Relaxed point defects in Bi2TeO6 (Cmce)

Each is one defect in a periodic cell, named by the atoms that it adds and removes. Nearby atoms may have rearranged, and its site needn't be the most stable one. Unless it was free, the lattice is the bulk crystal's, which may come from another functional.

Zr in place of one Te atom (Bi16O48Te7Zr, charge -2), loosely relaxed in r2SCAN:
72
Lattice="2.6933 -8.3323 5.3858 2.6933 -8.3323 -5.3858 8.0799 8.3323 0" pbc="T T T"
O 9.213 -0.338 -4.179
O 6.656 -4.161 -4.042
O 9.34 -4.173 -4.04
O 3.966 -8.76 -3.696
O 5.46 -6.498 -3.038
O 8.052 1.838 -3.026
Bi 2.604 -5.46 -2.842
Bi 7.94 -5.443 -2.792
Te 5.468 -8.347 -2.661
Te 8.128 -0.006 -2.677
Bi 5.273 -2.859 -2.602
Bi 10.617 -2.866 -2.636
O 8.208 -1.84 -2.264
O 5.643 -10.165 -2.228
O 7.071 -7.918 -1.579
O 4.439 0.323 -1.646
O 9.74 0.396 -1.58
O 6.668 -4.154 -1.352
O 12.025 -4.126 -1.374
O 9.36 4.121 -1.387
O 6.637 -12.488 -1.327
O 3.968 -4.14 -1.343
O 9.349 -4.149 -1.337
O 9.746 -7.964 -1.095
O 4.382 -7.944 -1.055
O 7.07 0.357 -1.052
O 8.359 6.351 -0.456
O 8.256 -10.173 -0.399
O 5.546 -1.852 -0.351
O 10.929 -1.824 -0.408
Bi 5.242 -11.192 -0.061
Bi 7.951 -2.879 -0.055
Bi 2.461 -2.829 -0.129
Te 2.759 -8.328 -0.003
Te 8.165 -8.345 -0.001
Zr 0.062 0.015 -0.007
Te 5.452 -0.016 0.002
Bi 7.827 -13.846 0.097
Bi 5.238 -5.426 0.053
Bi 10.632 -5.435 0.104
Bi 7.945 2.875 0.06
O 5.644 -14.646 0.403
O 2.734 -6.499 0.391
O 8.153 -6.516 0.389
O 5.432 1.821 0.358
O 6.588 -8.789 1.071
O 3.888 -0.39 1.105
O 9.243 -0.396 1.055
O 6.646 -4.178 1.317
O 9.325 -4.194 1.347
O 12.039 -4.176 1.325
O 9.332 4.151 1.333
O 6.686 -12.433 1.383
O 3.958 -4.204 1.388
O 9.235 -8.76 1.615
O 3.896 -8.729 1.566
O 6.552 -0.425 1.597
O 5.559 -6.512 2.227
O 8.016 1.837 2.262
Bi 7.931 -5.456 2.612
Bi 2.55 -5.43 2.628
Te 5.489 -8.332 2.672
Te 8.137 0.008 2.667
Bi 5.244 -2.881 2.754
Bi 10.652 -2.832 2.863
O 5.547 -10.177 3.045
O 8.218 -1.837 3.042
O 9.67 0.382 3.691
O 6.644 -4.147 3.998
O 9.326 -4.159 4.051
O 4.448 -7.903 4.168
Bi 7.896 -2.891 5.296

Zr in place of one Te atom (Bi16O48Te7Zr), loosely relaxed in r2SCAN:
72
Lattice="2.6933 -8.3323 5.3858 2.6933 -8.3323 -5.3858 8.0799 8.3323 0" pbc="T T T"
Bi 5.517 -5.44 -5.301
O 9.165 0.11 -4.262
O 4.04 -4.251 -4.055
O 6.766 -4.156 -4.054
O 3.893 -8.688 -3.743
O 5.431 -6.501 -3.055
O 7.771 1.929 -2.899
Bi 8.095 -5.444 -2.765
Te 5.408 -8.338 -2.664
Bi 2.695 -5.445 -2.66
Bi 5.35 -2.869 -2.653
Bi 10.771 -2.876 -2.621
Te 8.01 0.104 -2.582
O 8.299 -1.732 -2.445
O 5.538 -10.17 -2.251
O 4.402 0.369 -1.661
O 7.043 -7.955 -1.613
O 9.65 0.527 -1.576
O 6.735 -4.106 -1.389
O 9.402 -4.102 -1.368
O 1.375 -4.179 -1.349
O 12.102 -4.204 -1.334
O 4.043 -4.132 -1.349
O 9.729 -7.956 -1.097
O 4.313 -7.89 -1.084
O 7.03 0.277 -0.942
O 8.231 -10.173 -0.377
O 5.422 -1.865 -0.389
O 10.864 -1.793 -0.428
O 7.966 6.257 -0.342
Zr 0.165 -0.177 -0.156
Bi 5.359 -11.26 -0.065
Bi 2.719 -2.897 -0.056
Bi 8.041 -2.839 -0.075
Te 2.724 -8.307 -0.006
Te 8.139 -8.334 -0.027
Te 5.359 -0.036 0.026
Bi 5.439 -5.44 0.054
Bi 10.675 -5.442 0.092
Bi 8.076 2.876 0.084
O 8.06 -6.495 0.343
O 2.662 -6.472 0.381
O 5.291 1.81 0.374
O 12.541 -6.955 0.871
O 6.545 -8.763 1.033
O 9.19 -0.387 1.03
O 3.797 -0.441 1.093
O 4.046 -4.179 1.325
O 6.729 -4.124 1.306
O 9.378 -4.115 1.333
O 6.741 4.153 1.337
O 12.116 -4.25 1.357
O 1.369 -4.198 1.352
O 3.849 -8.698 1.565
O 9.207 -8.713 1.612
O 6.47 -0.437 1.607
O 5.483 -6.485 2.217
O 7.937 1.829 2.253
Te 5.484 -8.318 2.621
Bi 2.714 -5.458 2.58
Bi 8.049 -5.455 2.598
Te 8.111 0.002 2.65
Bi 10.734 -2.91 2.792
Bi 5.353 -2.849 2.8
O 5.514 -10.152 3.036
O 8.156 -1.848 3.015
O 9.673 0.364 3.65
O 4.037 -4.182 4.047
O 9.39 -4.2 4.011
O 6.734 -4.132 4.039
O 4.423 -7.899 4.151
Bi 8.138 -2.853 5.269
